Relaxed surfaces of SmCrTeO6 (P-31c)

Miller indices refer to the conventional cell with roughly a = 5.2 Å, c = 10.1 Å. A slab's termination, or an adsorbate's site, needn't be the most stable one. Unless it was free, the lattice is the bulk crystal's, which may come from another functional.

A (10-12) slab with H added as an adsorbate (8 Cr, 1 H, 48 O, 8 Sm and 8 Te atoms, net moment 1 μB), relaxed in r2SCAN with the first 52 atoms held:
73
Lattice="5.1404 0 0 0.0004 13.3967 0 0 0 27.7852" pbc="T T F"
O 1.546 2.985 6.49
O 4.148 9.744 6.533
O 0.695 0.34 6.727
O 3.287 7.019 6.769
Te 0.116 2.026 7.244
Cr 2.659 8.681 7.19
O 4.233 3.687 7.259
O 1.613 10.498 7.347
Sm 4.967 6.015 7.597
Sm 2.48 12.574 7.748
O 3.533 1.337 7.764
O 0.88 8.084 7.881
Cr 2.605 3.074 8.138
Te 0.001 9.801 8.12
O 1.911 4.863 8.586
O 4.465 11.598 8.57
O 0.949 2.157 8.925
O 3.545 8.932 8.876
O 4.224 5.925 9.759
O 1.689 12.669 9.838
O 0.709 9.966 9.938
O 3.341 3.278 9.982
Te 2.611 5.036 10.352
Cr 0.011 11.749 10.405
O 1.72 6.718 10.681
O 4.184 0.074 10.755
Sm 2.539 8.913 10.968
Sm 5.121 2.239 11.106
O 1.04 4.328 11.231
O 3.503 11.061 11.26
Cr 0.048 6.03 11.488
Te 2.594 12.734 11.561
O 1.878 1.092 11.929
O 4.457 7.829 11.92
O 3.548 5.074 12.05
O 0.996 11.828 12.138
O 1.575 8.882 13.147
O 4.163 2.238 13.235
O 0.692 6.221 13.356
O 3.254 12.88 13.365
Te 5.116 7.976 13.724
Cr 2.522 1.283 13.797
O 4.208 9.649 14.025
O 1.529 2.985 14.054
Sm 2.589 5.074 14.18
Sm 0.032 11.796 14.318
O 3.526 7.238 14.53
O 0.85 0.595 14.605
Te 5.099 2.277 14.933
Cr 2.56 8.96 14.88
O 4.369 4.035 15.303
O 1.861 10.744 15.347
O 0.898 8.024 15.428
O 3.475 1.4 15.541
O 4.134 11.877 16.438
O 0.699 2.332 16.643
O 1.799 5.047 16.685
O 3.314 9.192 16.682
Cr 0.081 4.1 17.237
Te 2.553 10.899 17.157
Sm 0.143 8.036 17.542
O 1.647 12.601 17.489
Sm 2.591 1.559 17.694
O 4.416 5.884 17.709
O 3.633 3.433 18.005
O 0.977 10.226 17.963
Cr 4.995 12.134 18.09
O 2.035 7.221 18.35
Te 2.659 5.395 18.383
O 4.463 0.258 18.532
O 3.674 11.025 18.722
O 1.05 3.436 18.846
H 0.361 3.29 19.502

A (10-12) slab with H added as an adsorbate (8 Cr, 1 H, 48 O, 8 Sm and 8 Te atoms, net moment 1 μB), relaxed in HSE06+D4 with the first 52 atoms held:
73
Lattice="5.1404 0 0 0.0004 13.3967 0 0 0 27.7852" pbc="T T F"
O 1.546 2.985 6.49
O 4.148 9.744 6.533
O 0.695 0.34 6.727
O 3.287 7.019 6.769
Te 0.116 2.026 7.244
Cr 2.659 8.681 7.19
O 4.233 3.687 7.259
O 1.613 10.498 7.347
Sm 4.967 6.015 7.597
Sm 2.48 12.574 7.748
O 3.533 1.337 7.764
O 0.88 8.084 7.881
Cr 2.605 3.074 8.138
Te 0.001 9.801 8.12
O 1.911 4.863 8.586
O 4.465 11.598 8.57
O 0.949 2.157 8.925
O 3.545 8.932 8.876
O 4.224 5.925 9.759
O 1.689 12.669 9.838
O 0.709 9.966 9.938
O 3.341 3.278 9.982
Te 2.611 5.036 10.352
Cr 0.011 11.749 10.405
O 1.72 6.718 10.681
O 4.184 0.074 10.755
Sm 2.539 8.913 10.968
Sm 5.121 2.239 11.106
O 1.04 4.328 11.231
O 3.503 11.061 11.26
Cr 0.048 6.03 11.488
Te 2.594 12.734 11.561
O 1.878 1.092 11.929
O 4.457 7.829 11.92
O 3.548 5.074 12.05
O 0.996 11.828 12.138
O 1.575 8.882 13.147
O 4.163 2.238 13.235
O 0.692 6.221 13.356
O 3.254 12.88 13.365
Te 5.116 7.976 13.724
Cr 2.522 1.283 13.797
O 4.208 9.649 14.025
O 1.529 2.985 14.054
Sm 2.589 5.074 14.18
Sm 0.032 11.796 14.318
O 3.526 7.238 14.53
O 0.85 0.595 14.605
Te 5.099 2.277 14.933
Cr 2.56 8.96 14.88
O 4.369 4.035 15.303
O 1.861 10.744 15.347
O 0.892 8.032 15.413
O 3.486 1.406 15.53
O 4.118 11.869 16.41
O 0.7 2.342 16.628
O 1.789 5.041 16.647
O 3.306 9.209 16.675
Te 2.548 10.905 17.133
Cr 0.072 4.11 17.208
Sm 0.134 8.044 17.514
O 1.64 12.592 17.452
Sm 2.596 1.566 17.657
O 4.397 5.893 17.656
O 0.98 10.233 17.931
O 3.622 3.44 17.959
Cr 4.99 12.132 18.045
Te 2.655 5.394 18.324
O 2.008 7.202 18.3
O 4.461 0.239 18.479
O 3.665 11.036 18.679
O 1.037 3.469 18.816
H 0.36 3.336 19.481

A (10-12) slab with OH added as an adsorbate (8 Cr, 1 H, 49 O, 8 Sm and 8 Te atoms, net moment 1 μB), relaxed in r2SCAN+U with the first 22 atoms held:
74
Lattice="5.1443 0 0 0 13.3991 0 0 0 27.7937" pbc="T T F"
O 4.113 0.017 6.487
O 1.575 6.802 6.535
O 3.261 10.782 6.729
O 0.717 4.066 6.766
Cr 0.08 5.733 7.185
Te 2.686 12.467 7.249
O 1.668 0.728 7.257
O 4.176 7.548 7.348
Sm 2.388 3.063 7.597
Sm 5.051 9.619 7.748
O 0.964 11.777 7.762
O 3.441 5.133 7.878
Cr 0.031 0.119 8.143
Te 2.565 6.849 8.123
O 4.483 1.915 8.59
O 1.892 8.645 8.571
O 0.971 5.982 8.878
O 3.518 12.599 8.93
O 1.648 2.975 9.761
O 4.263 9.718 9.84
O 3.278 7.01 9.938
O 0.769 0.329 9.99
Te 0.039 2.086 10.351
Cr 2.58 8.801 10.406
O 4.296 3.769 10.679
O 1.61 10.529 10.779
Sm 5.116 5.965 10.973
Sm 2.536 12.701 11.136
O 3.617 1.376 11.231
O 0.932 8.113 11.274
Cr 2.619 3.079 11.485
Te 0.019 9.785 11.571
O 1.898 4.88 11.936
O 4.404 11.521 11.925
O 0.975 2.124 12.047
O 3.572 8.853 12.127
O 4.179 5.874 13.167
O 1.46 12.733 13.241
O 3.274 3.248 13.352
O 0.637 9.931 13.388
Te 2.566 4.991 13.739
Cr 4.991 11.739 13.815
O 3.963 0.031 14.022
O 1.672 6.661 14.058
Sm 5.123 2.065 14.152
Sm 2.655 8.837 14.299
O 0.989 4.229 14.544
O 3.283 11.063 14.576
Cr 0.026 5.942 14.894
Te 2.394 12.732 14.936
O 1.755 1.117 15.319
O 4.459 7.696 15.292
O 3.48 5.043 15.469
O 0.767 11.918 15.567
O 1.6 8.868 16.328
O 4.182 2.225 16.366
O 3.202 12.924 16.66
O 0.727 6.196 16.778
O 4.148 9.664 16.945
Cr 2.514 1.312 17.147
Te 0.044 8.011 17.065
O 1.604 3.054 17.573
Sm 2.754 5.235 17.555
Sm 4.881 11.759 17.802
O 0.882 0.668 18.02
Te 5.025 2.329 18.042
O 3.634 7.371 17.978
Cr 2.539 9.384 18.039
O 1.792 10.913 18.097
O 4.424 3.998 18.6
O 1.102 8.308 18.664
O 3.605 1.339 18.788
O 3.782 10.159 19.392
H 4.409 9.494 19.71

A (10-12) slab with O added as an adsorbate (8 Cr, 49 O, 8 Sm and 8 Te atoms), relaxed in r2SCAN+U with the first 22 atoms held:
73
Lattice="5.1443 0 0 0 13.3991 0 0 0 27.7937" pbc="T T F"
O 4.113 0.017 6.487
O 1.575 6.802 6.535
O 3.261 10.782 6.729
O 0.717 4.066 6.766
Cr 0.08 5.733 7.185
Te 2.686 12.467 7.249
O 1.668 0.728 7.257
O 4.176 7.548 7.348
Sm 2.388 3.063 7.597
Sm 5.051 9.619 7.748
O 0.964 11.777 7.762
O 3.441 5.133 7.878
Cr 0.031 0.119 8.143
Te 2.565 6.849 8.123
O 4.483 1.915 8.59
O 1.892 8.645 8.571
O 0.971 5.982 8.878
O 3.518 12.599 8.93
O 1.648 2.975 9.761
O 4.263 9.718 9.84
O 3.278 7.01 9.938
O 0.769 0.329 9.99
Te 0.038 2.087 10.353
Cr 2.582 8.8 10.405
O 4.295 3.769 10.682
O 1.61 10.53 10.773
Sm 5.111 5.966 10.976
Sm 2.54 12.698 11.128
O 3.616 1.375 11.234
O 0.934 8.113 11.272
Cr 2.616 3.079 11.488
Te 0.022 9.786 11.569
O 1.887 4.877 11.929
O 4.412 11.523 11.935
O 0.973 2.121 12.05
O 3.576 8.856 12.124
O 4.151 5.901 13.16
O 1.496 12.707 13.244
O 3.263 3.259 13.358
O 0.65 9.93 13.383
Te 2.546 5.004 13.735
Cr 5.016 11.73 13.822
O 4 0.028 14.041
O 1.644 6.672 14.037
Sm 5.125 2.091 14.162
Sm 2.638 8.822 14.287
O 0.962 4.249 14.532
O 3.318 11.054 14.61
Cr 5.142 5.972 14.893
Te 2.427 12.73 14.939
O 1.763 1.109 15.309
O 4.459 7.745 15.316
O 3.45 5.07 15.464
O 0.809 11.897 15.58
O 1.66 8.784 16.337
O 4.182 2.24 16.363
O 3.216 12.939 16.674
O 0.688 6.164 16.762
Cr 2.516 1.328 17.142
Te 0.065 8.002 17.105
O 4.316 9.711 17.125
O 1.599 3.066 17.558
Sm 2.719 5.251 17.56
Sm 4.935 11.825 17.77
O 3.59 7.367 17.946
O 0.884 0.689 18.011
Te 5.021 2.353 18.041
Cr 2.59 9.19 18.032
O 1.887 10.957 18.308
O 4.418 4.018 18.595
O 1.02 8.221 18.71
O 3.605 1.356 18.783
O 3.066 10.848 19.15

A (10-12) slab with O added as an adsorbate (8 Cr, 49 O, 8 Sm and 8 Te atoms, net moment 2 μB), relaxed in r2SCAN+U with the first 22 atoms held:
73
Lattice="5.1443 0 0 0 13.3991 0 0 0 27.7937" pbc="T T F"
O 4.113 0.017 6.487
O 1.575 6.802 6.535
O 3.261 10.782 6.729
O 0.717 4.066 6.766
Cr 0.08 5.733 7.185
Te 2.686 12.467 7.249
O 1.668 0.728 7.257
O 4.176 7.548 7.348
Sm 2.388 3.063 7.597
Sm 5.051 9.619 7.748
O 0.964 11.777 7.762
O 3.441 5.133 7.878
Cr 0.031 0.119 8.143
Te 2.565 6.849 8.123
O 4.483 1.915 8.59
O 1.892 8.645 8.571
O 0.971 5.982 8.878
O 3.518 12.599 8.93
O 1.648 2.975 9.761
O 4.263 9.718 9.84
O 3.278 7.01 9.938
O 0.769 0.329 9.99
Te 0.037 2.085 10.355
Cr 2.58 8.799 10.41
O 4.294 3.768 10.69
O 1.608 10.522 10.756
Sm 5.11 5.966 10.976
Sm 2.551 12.68 11.1
O 3.613 1.373 11.232
O 0.927 8.11 11.263
Cr 2.617 3.078 11.497
Te 0.02 9.782 11.564
O 1.881 4.876 11.939
O 4.456 11.544 11.929
O 0.972 2.121 12.055
O 3.568 8.883 12.141
O 4.142 5.923 13.163
O 1.626 12.689 13.243
O 3.261 3.268 13.375
O 0.688 9.935 13.359
Te 2.543 5.024 13.741
Cr 5.117 11.733 13.79
O 1.632 6.693 14.034
O 4.129 0.042 14.077
Sm 0.035 2.134 14.187
Sm 2.592 8.847 14.353
O 0.954 4.287 14.551
O 3.451 11.046 14.622
Cr 5.125 6.013 14.9
Te 2.561 12.726 14.938
O 1.826 1.074 15.319
O 4.387 7.781 15.385
O 3.444 5.084 15.472
O 0.942 11.841 15.523
O 1.516 8.888 16.324
O 4.221 2.182 16.372
O 0.693 6.183 16.733
O 3.246 12.864 16.724
Te 0.079 8.005 17.143
Cr 2.561 1.279 17.166
O 4.234 9.661 17.546
O 1.631 3.023 17.553
Sm 2.679 5.229 17.569
Sm 0.215 11.72 17.639
O 0.918 0.657 18.035
O 3.603 7.302 17.972
Te 5.05 2.333 18.051
O 4.461 4.022 18.547
O 1.865 10.577 18.453
Cr 2.697 9.027 18.611
O 1.128 7.957 18.729
O 3.626 1.382 18.819
O 3.217 9.026 20.066

A (10-12) slab with O2H added as an adsorbate (8 Cr, 1 H, 50 O, 8 Sm and 8 Te atoms, net moment 1 μB), relaxed in r2SCAN+U with the first 22 atoms held:
75
Lattice="5.1443 0 0 0 13.3991 0 0 0 27.7937" pbc="T T F"
O 4.113 0.017 6.487
O 1.575 6.802 6.535
O 3.261 10.782 6.729
O 0.717 4.066 6.766
Cr 0.08 5.733 7.185
Te 2.686 12.467 7.249
O 1.668 0.728 7.257
O 4.176 7.548 7.348
Sm 2.388 3.063 7.597
Sm 5.051 9.619 7.748
O 0.964 11.777 7.762
O 3.441 5.133 7.878
Cr 0.031 0.119 8.143
Te 2.565 6.849 8.123
O 4.483 1.915 8.59
O 1.892 8.645 8.571
O 0.971 5.982 8.878
O 3.518 12.599 8.93
O 1.648 2.975 9.761
O 4.263 9.718 9.84
O 3.278 7.01 9.938
O 0.769 0.329 9.99
Te 0.038 2.086 10.353
Cr 2.58 8.8 10.409
O 4.295 3.769 10.683
O 1.608 10.526 10.767
Sm 5.114 5.964 10.973
Sm 2.544 12.69 11.114
O 3.614 1.375 11.231
O 0.929 8.112 11.271
Cr 2.617 3.08 11.49
Te 0.018 9.784 11.569
O 1.89 4.881 11.933
O 4.426 11.532 11.926
O 0.973 2.124 12.051
O 3.568 8.871 12.139
O 4.159 5.905 13.159
O 1.533 12.712 13.234
O 3.267 3.262 13.362
O 0.665 9.938 13.375
Te 2.555 5.012 13.737
Cr 5.046 11.739 13.803
O 4.036 0.04 14.044
O 1.653 6.683 14.038
Sm 0.002 2.107 14.167
Sm 2.613 8.842 14.326
O 0.97 4.264 14.538
O 3.358 11.057 14.603
Cr 0.005 5.985 14.888
Te 2.465 12.733 14.928
O 1.785 1.106 15.311
O 4.449 7.762 15.327
O 3.462 5.074 15.465
O 0.844 11.892 15.546
O 4.202 2.214 16.369
O 1.598 8.864 16.372
O 0.721 6.18 16.738
O 3.215 12.909 16.681
Cr 2.537 1.306 17.146
Te 0.053 7.992 17.114
O 4.223 9.667 17.243
O 1.616 3.042 17.563
Sm 2.717 5.237 17.566
Sm 5.075 11.808 17.721
O 0.907 0.671 18.024
Te 5.038 2.336 18.047
O 3.63 7.301 17.955
Cr 2.531 9.232 18.183
O 1.829 10.805 18.267
O 4.438 4.003 18.59
O 1.15 8.101 18.698
O 3.623 1.339 18.792
O 3.487 9.526 19.796
O 3.947 10.911 19.81
H 3.101 11.357 19.979

A (10-12) slab with O2H added as an adsorbate (8 Cr, 1 H, 50 O, 8 Sm and 8 Te atoms, net moment 1 μB), relaxed in r2SCAN+U with the first 22 atoms held:
75
Lattice="5.1443 0 0 0 13.3991 0 0 0 27.7937" pbc="T T F"
O 4.113 0.017 6.487
O 1.575 6.802 6.535
O 3.261 10.782 6.729
O 0.717 4.066 6.766
Cr 0.08 5.733 7.185
Te 2.686 12.467 7.249
O 1.668 0.728 7.257
O 4.176 7.548 7.348
Sm 2.388 3.063 7.597
Sm 5.051 9.619 7.748
O 0.964 11.777 7.762
O 3.441 5.133 7.878
Cr 0.031 0.119 8.143
Te 2.565 6.849 8.123
O 4.483 1.915 8.59
O 1.892 8.645 8.571
O 0.971 5.982 8.878
O 3.518 12.599 8.93
O 1.648 2.975 9.761
O 4.263 9.718 9.84
O 3.278 7.01 9.938
O 0.769 0.329 9.99
Te 0.038 2.086 10.353
Cr 2.579 8.8 10.409
O 4.294 3.769 10.68
O 1.608 10.526 10.77
Sm 5.114 5.964 10.969
Sm 2.543 12.692 11.12
O 3.613 1.376 11.229
O 0.929 8.112 11.273
Cr 2.617 3.08 11.487
Te 0.018 9.784 11.57
O 1.894 4.884 11.93
O 4.423 11.53 11.925
O 0.971 2.127 12.051
O 3.568 8.869 12.139
O 4.175 5.896 13.156
O 1.517 12.716 13.235
O 3.269 3.26 13.354
O 0.661 9.94 13.378
Te 2.565 5.011 13.73
Cr 5.035 11.742 13.805
O 4.021 0.042 14.031
O 1.668 6.681 14.045
Sm 5.138 2.105 14.167
Sm 2.618 8.849 14.324
O 0.985 4.262 14.547
O 3.341 11.063 14.589
Cr 0.017 5.983 14.89
Te 2.453 12.737 14.927
O 1.771 1.109 15.306
O 4.474 7.766 15.287
O 3.477 5.067 15.452
O 0.833 11.893 15.556
O 4.183 2.23 16.367
O 1.632 8.784 16.397
O 3.229 12.931 16.661
O 0.686 6.189 16.777
Cr 2.522 1.307 17.141
Te 0.006 8.003 17.099
O 4.207 9.699 17.133
Sm 2.711 5.198 17.535
O 1.597 3.04 17.556
Sm 5.035 11.79 17.732
O 3.531 7.31 17.861
O 0.889 0.668 18.012
Te 5.021 2.33 18.047
Cr 2.526 9.239 18.139
O 1.855 10.833 18.173
O 4.427 3.999 18.595
O 3.604 1.34 18.787
O 0.925 8.275 18.754
H 0.091 9.521 19.616
O 3.382 9.307 19.743
O 4.515 10.198 19.757

A (10-12) slab (8 Cr, 48 O, 8 Sm and 8 Te atoms), relaxed in r2SCAN+U with the first 22 atoms held:
72
Lattice="5.1443 0 0 0 13.3991 0 0 0 27.7937" pbc="T T F"
O 4.113 0.017 6.487
O 1.575 6.802 6.535
O 3.261 10.782 6.729
O 0.717 4.066 6.766
Cr 0.08 5.733 7.185
Te 2.686 12.467 7.249
O 1.668 0.728 7.257
O 4.176 7.548 7.348
Sm 2.388 3.063 7.597
Sm 5.051 9.619 7.748
O 0.964 11.777 7.762
O 3.441 5.133 7.878
Cr 0.031 0.119 8.143
Te 2.565 6.849 8.123
O 4.483 1.915 8.59
O 1.892 8.645 8.571
O 0.971 5.982 8.878
O 3.518 12.599 8.93
O 1.648 2.975 9.761
O 4.263 9.718 9.84
O 3.278 7.01 9.938
O 0.769 0.329 9.99
Te 0.038 2.086 10.355
Cr 2.579 8.799 10.409
O 4.293 3.769 10.684
O 1.61 10.524 10.761
Sm 5.109 5.963 10.971
Sm 2.549 12.688 11.111
O 3.613 1.376 11.232
O 0.926 8.112 11.265
Cr 2.616 3.081 11.493
Te 0.021 9.785 11.565
O 1.883 4.883 11.927
O 4.447 11.538 11.929
O 0.972 2.124 12.053
O 3.568 8.881 12.144
O 4.142 5.932 13.15
O 1.592 12.689 13.24
O 3.262 3.275 13.364
O 0.681 9.93 13.367
Te 2.544 5.028 13.729
Cr 5.092 11.733 13.801
O 1.639 6.701 14.03
O 4.095 0.038 14.06
Sm 0.015 2.125 14.182
Sm 2.601 8.851 14.323
O 0.955 4.289 14.534
O 3.414 11.045 14.61
Cr 5.13 6.013 14.886
Te 2.526 12.728 14.939
O 1.794 1.086 15.304
O 4.43 7.801 15.356
O 3.447 5.094 15.453
O 0.915 11.84 15.533
O 4.192 2.213 16.364
O 1.593 8.828 16.415
O 0.672 6.168 16.725
O 3.226 12.899 16.703
Cr 2.534 1.296 17.15
Te 5.143 7.964 17.171
O 4.265 9.68 17.412
O 1.6 3.036 17.532
Sm 2.66 5.192 17.544
Sm 0.172 11.753 17.696
O 3.531 7.266 17.945
O 0.898 0.685 18.035
Te 5.024 2.343 18.045
Cr 2.482 9.082 18.107
O 1.847 10.749 18.523
O 4.446 4.028 18.566
O 3.599 1.389 18.805
O 0.986 8.018 18.76
